Relaxed structures: Cmcm NiB(110) on Pnma MoO3(100)

5 cells of NiB(110) on 4 of MoO3(100), with [1-10] along [001]; the film is strained by −0.3% and −0.7% in the plane and +0.7% along its normal. The learned potential PET-MAD placed the film on the substrate, for up to three pairs of terminations. DFT then relaxed up to 6 Å on each side of the interface, with the rest of the substrate held and the rest of the film rigid, and the same atoms of each slab alone.

The interface (40 B, 24 Mo, 40 Ni and 72 O atoms), relaxed in r2SCAN+rVV10:
176
Lattice="0 3.9015 0 -14.7475 0 0 0 0 44.8" pbc="T T F"
O -13.828 0.112 6.808
O -10.141 0.112 6.808
O -6.455 0.112 6.808
O -2.768 0.112 6.808
Mo -13.828 0.282 8.464
Mo -10.141 0.282 8.464
Mo -6.454 0.282 8.464
Mo -2.768 0.282 8.464
O -13.829 2.015 8.681
O -10.143 2.015 8.681
O -6.456 2.015 8.681
O -2.769 2.015 8.681
O -11.986 3.886 9.005
O -8.299 3.886 9.005
O -4.612 3.886 9.005
O -0.925 3.886 9.005
O -13.83 0.001 10.842
O -10.143 0.001 10.842
O -6.456 0.001 10.842
O -2.769 0.001 10.842
O -11.987 1.88 11.142
O -8.3 1.88 11.142
O -4.614 1.88 11.142
O -0.927 1.88 11.142
Mo -11.983 3.609 11.37
Mo -8.297 3.609 11.37
Mo -4.61 3.609 11.37
Mo -0.923 3.609 11.37
O -11.982 3.767 13.035
O -8.296 3.767 13.035
O -4.609 3.767 13.035
O -0.922 3.767 13.035
O -13.826 1.817 13.629
O -10.139 1.817 13.629
O -6.452 1.817 13.629
O -2.765 1.817 13.629
Mo -13.826 1.651 15.295
Mo -10.139 1.651 15.295
Mo -6.452 1.651 15.295
Mo -2.765 1.651 15.295
O -13.826 3.819 15.518
O -10.139 3.819 15.518
O -6.452 3.819 15.518
O -2.765 3.819 15.518
O -11.982 1.95 15.826
O -8.296 1.95 15.826
O -4.609 1.95 15.826
O -0.922 1.95 15.826
O -13.826 1.951 17.646
O -10.139 1.951 17.646
O -6.452 1.951 17.646
O -2.765 1.951 17.646
O -11.982 0.082 17.954
O -8.296 0.082 17.954
O -4.609 0.082 17.954
O -0.922 0.082 17.954
Mo -11.982 2.25 18.177
Mo -8.296 2.25 18.177
Mo -4.609 2.25 18.177
Mo -0.922 2.25 18.177
O -11.982 2.085 19.843
O -8.296 2.085 19.843
O -4.609 2.085 19.843
O -0.922 2.085 19.843
O -13.826 0.134 20.438
O -10.139 0.134 20.438
O -6.452 0.134 20.438
O -2.765 0.134 20.438
Mo -13.835 0.301 22.098
Mo -10.129 0.301 22.098
Mo -6.433 0.286 22.102
Mo -2.784 0.286 22.102
O -13.849 2.037 22.3
O -10.115 2.037 22.3
O -6.426 2.027 22.326
O -2.791 2.027 22.326
O -11.982 0.024 22.62
O -8.266 0.017 22.671
O -4.609 0.013 22.714
O -0.951 0.017 22.671
O -13.814 3.87 24.36
O -10.149 3.87 24.36
O -6.429 3.894 24.533
O -2.787 3.894 24.533
O -11.982 1.878 24.762
O -8.29 1.89 24.789
O -0.926 1.89 24.79
Mo -11.981 3.648 24.892
Mo -8.307 3.671 24.921
Mo -0.908 3.672 24.921
O -4.609 1.926 24.987
Mo -4.607 3.715 25.076
O -11.981 3.809 26.612
O -8.496 3.814 26.637
O -0.719 3.814 26.637
O -4.607 3.886 26.853
Ni -5.984 0.287 28.335
Ni -3.23 0.287 28.335
Ni -11.981 0.302 28.413
Ni -9.002 0.292 28.38
Ni -0.212 0.292 28.38
B -6.048 2.247 29.006
B -3.166 2.247 29.006
B -11.981 2.259 29.029
B -8.991 2.25 29.014
B -0.223 2.25 29.014
B -7.503 1.322 29.174
B -1.711 1.321 29.174
B -13.478 1.359 29.166
B -10.483 1.359 29.166
B -4.607 1.316 29.331
Ni -13.482 3.215 30.125
Ni -10.48 3.215 30.125
Ni -7.502 3.224 30.112
Ni -1.712 3.224 30.112
Ni -4.607 3.226 30.196
Ni -11.981 1.248 30.941
Ni -9.022 1.251 30.949
Ni -0.192 1.251 30.949
Ni -6.086 1.262 30.983
Ni -3.128 1.262 30.983
B -11.981 3.221 31.686
B -9.025 3.229 31.688
B -6.085 3.239 31.718
B -3.129 3.239 31.718
B -0.189 3.229 31.688
B -13.458 2.281 32.044
B -10.504 2.281 32.044
B -7.56 2.296 32.054
B -4.607 2.299 32.091
B -1.654 2.296 32.054
Ni -13.458 0.358 32.837
Ni -10.504 0.358 32.837
Ni -7.558 0.368 32.855
Ni -4.607 0.376 32.87
Ni -1.656 0.368 32.855
Ni -11.98 2.297 33.645
Ni -9.03 2.297 33.645
Ni -6.081 2.297 33.645
Ni -3.131 2.297 33.645
Ni -0.182 2.297 33.645
B -11.982 0.378 34.413
B -9.033 0.378 34.413
B -6.083 0.378 34.413
B -3.134 0.378 34.413
B -0.184 0.378 34.413
B -13.457 3.337 34.779
B -10.508 3.337 34.779
B -7.558 3.337 34.779
B -4.609 3.337 34.779
B -1.659 3.337 34.779
Ni -13.456 1.402 35.518
Ni -10.507 1.402 35.518
Ni -7.557 1.402 35.518
Ni -4.608 1.402 35.518
Ni -1.658 1.402 35.518
Ni -11.982 3.381 36.325
Ni -9.032 3.381 36.325
Ni -6.083 3.381 36.325
Ni -3.133 3.381 36.325
Ni -0.184 3.381 36.325
B -11.984 1.364 37.252
B -9.035 1.364 37.252
B -6.085 1.364 37.252
B -3.136 1.364 37.252
B -0.186 1.364 37.252
B -13.457 0.42 37.5
B -10.508 0.42 37.5
B -7.558 0.42 37.5
B -4.609 0.42 37.5
B -1.659 0.42 37.5
Ni -13.458 2.391 37.991
Ni -10.509 2.391 37.991
Ni -7.559 2.391 37.991
Ni -4.61 2.391 37.991
Ni -1.66 2.391 37.991

The strained slab of Cmcm NiB(110) alone (40 B and 40 Ni atoms), relaxed in r2SCAN+rVV10:
80
Lattice="0 3.9015 0 -14.7475 0 0 0 0 23.04" pbc="T T F"
Ni -11.977 0.286 6.77
Ni -9.027 0.286 6.77
Ni -6.078 0.286 6.769
Ni -3.128 0.286 6.769
Ni -0.179 0.286 6.77
B -11.977 2.255 7.242
B -9.028 2.256 7.242
B -6.076 2.255 7.242
B -3.129 2.255 7.241
B -0.178 2.256 7.242
B -13.451 1.356 7.399
B -10.502 1.356 7.4
B -7.552 1.359 7.396
B -4.603 1.354 7.403
B -1.654 1.358 7.397
Ni -13.451 3.183 8.401
Ni -10.502 3.183 8.401
Ni -7.552 3.183 8.401
Ni -4.603 3.183 8.401
Ni -1.653 3.183 8.401
Ni -11.976 1.252 9.248
Ni -9.027 1.252 9.248
Ni -6.077 1.252 9.248
Ni -3.128 1.252 9.248
Ni -0.178 1.252 9.248
B -11.976 3.23 9.966
B -9.027 3.23 9.966
B -6.078 3.23 9.966
B -3.128 3.23 9.966
B -0.178 3.23 9.966
B -13.451 2.29 10.329
B -10.502 2.29 10.329
B -7.552 2.29 10.328
B -4.603 2.29 10.329
B -1.653 2.29 10.329
Ni -13.451 0.365 11.134
Ni -10.502 0.365 11.134
Ni -7.552 0.365 11.134
Ni -4.603 0.365 11.134
Ni -1.653 0.365 11.134
Ni -11.975 2.299 11.918
Ni -9.025 2.299 11.918
Ni -6.076 2.299 11.918
Ni -3.127 2.299 11.918
Ni -0.177 2.299 11.918
B -11.978 0.379 12.686
B -9.028 0.379 12.686
B -6.079 0.379 12.686
B -3.129 0.379 12.686
B -0.18 0.379 12.686
B -13.452 3.339 13.052
B -10.503 3.339 13.052
B -7.553 3.339 13.052
B -4.604 3.339 13.052
B -1.654 3.339 13.052
Ni -13.451 1.403 13.791
Ni -10.502 1.403 13.791
Ni -7.553 1.403 13.791
Ni -4.603 1.403 13.791
Ni -1.654 1.403 13.791
Ni -11.977 3.383 14.598
Ni -9.027 3.383 14.598
Ni -6.078 3.383 14.598
Ni -3.128 3.383 14.598
Ni -0.179 3.383 14.598
B -11.98 1.365 15.525
B -9.03 1.365 15.525
B -6.081 1.365 15.525
B -3.131 1.365 15.525
B -0.182 1.365 15.525
B -13.453 0.421 15.773
B -10.503 0.421 15.773
B -7.554 0.421 15.773
B -4.604 0.421 15.773
B -1.655 0.421 15.773
Ni -13.454 2.393 16.264
Ni -10.504 2.393 16.264
Ni -7.555 2.393 16.264
Ni -4.605 2.393 16.264
Ni -1.656 2.393 16.264
